Relaxed structures: InAs/GaAs0.0625Sb0.9375 on InAs(110)

Each layer is strained to the substrate's lattice, and an alloy is one quasirandom cell.

A superlattice of the two layers (As34Ga32In32Sb30), relaxed in r2SCAN:
128
Lattice="8.6069 0 0 0 12.172 0 0 0 34.4107" pbc="T T T"
As 2.155 4.466 1.048
As 6.452 4.466 1.048
As 2.155 10.54 1.042
As 6.451 10.54 1.042
In 0 5.987 1.111
In 4.303 6.002 1.089
In 0 12.063 1.073
In 4.303 12.071 1.104
As 0 1.403 3.233
In 2.152 2.925 3.2
In 6.455 2.925 3.2
In 2.152 9.011 3.202
In 6.455 9.011 3.202
As 4.303 1.406 3.258
As 0 7.493 3.262
As 4.303 7.492 3.255
As 2.151 4.445 5.361
As 6.456 4.445 5.361
In 0 5.968 5.407
In 4.303 5.967 5.404
As 2.151 10.535 5.359
As 6.456 10.535 5.359
In 0 12.06 5.394
In 4.303 12.056 5.405
In 2.151 2.927 7.516
In 6.456 2.927 7.516
In 2.151 9.016 7.516
In 6.456 9.016 7.516
As 0 1.404 7.551
As 4.303 1.406 7.551
As 0 7.493 7.552
As 4.303 7.492 7.552
As 2.151 4.448 9.67
As 6.456 4.448 9.67
In 0 5.971 9.703
In 4.303 5.971 9.708
As 2.151 10.538 9.67
As 6.456 10.538 9.67
In 0 12.062 9.716
In 4.303 12.059 9.704
In 2.151 2.925 11.818
In 6.456 2.925 11.818
In 2.151 9.014 11.816
In 6.456 9.014 11.816
As 0 1.399 11.886
As 4.303 1.405 11.858
As 0 7.493 11.854
As 4.303 7.494 11.863
As 2.155 4.458 13.959
As 6.452 4.458 13.959
In 0 5.971 14.011
In 4.303 5.985 14.032
As 2.154 10.531 13.969
As 6.453 10.531 13.969
In 4.303 12.054 14.016
In 0 12.048 14.057
In 2.148 2.943 16.103
In 6.459 2.943 16.103
In 2.148 9.037 16.132
In 6.459 9.037 16.132
As 0 1.418 16.222
As 4.303 1.422 16.162
As 0 7.507 16.164
As 4.303 7.498 16.211
Ga 4.303 0.116 18.238
Ga 0 6.196 18.232
Sb 2.128 4.644 18.333
Sb 6.479 4.644 18.333
Ga 4.303 6.149 18.275
Sb 2.135 10.795 18.335
Sb 6.471 10.795 18.335
Ga 0 0.191 18.366
As 0 1.634 20.426
Sb 4.303 1.64 20.399
Sb 0 7.726 20.395
Sb 4.303 7.717 20.407
Ga 2.053 3.077 20.462
Ga 6.553 3.077 20.462
Ga 2.155 9.246 20.458
Ga 6.452 9.246 20.458
Ga 4.303 0.117 22.549
Ga 0 0.186 22.475
Ga 4.303 6.172 22.546
Sb 2.133 4.654 22.587
Sb 6.474 4.654 22.587
Ga 0 6.204 22.553
Sb 2.137 10.79 22.586
Sb 6.47 10.79 22.586
Sb 0 1.63 24.72
Sb 4.303 1.634 24.715
Sb 0 7.724 24.714
Sb 4.303 7.719 24.717
Ga 2.138 9.267 24.75
Ga 6.469 9.267 24.75
Ga 2.146 3.154 24.75
Ga 6.461 3.154 24.75
Ga 4.303 0.113 26.872
Sb 2.133 4.653 26.916
Sb 6.474 4.653 26.916
Ga 0 6.202 26.868
Ga 4.303 6.172 26.881
Sb 2.138 10.786 26.919
Sb 6.469 10.786 26.919
Ga 0 0.185 26.958
As 0 1.637 28.997
Sb 4.303 1.64 29.014
Sb 0 7.723 29.02
Sb 4.303 7.714 29.015
Ga 2.054 3.078 29.054
Ga 6.552 3.078 29.054
Ga 2.155 9.242 29.061
Ga 6.452 9.242 29.061
Ga 0 0.199 31.031
Ga 4.303 6.153 31.133
Ga 4.303 0.117 31.153
Sb 2.13 4.643 31.202
Sb 6.477 4.643 31.202
Ga 0 6.198 31.164
Sb 2.132 10.796 31.194
Sb 6.475 10.796 31.194
Sb 0 1.627 33.263
Sb 4.303 1.633 33.307
Sb 0 7.719 33.309
Sb 4.303 7.72 33.266
Ga 2.146 3.15 33.39
Ga 6.461 3.15 33.39
Ga 2.143 9.252 33.363
Ga 6.464 9.252 33.363
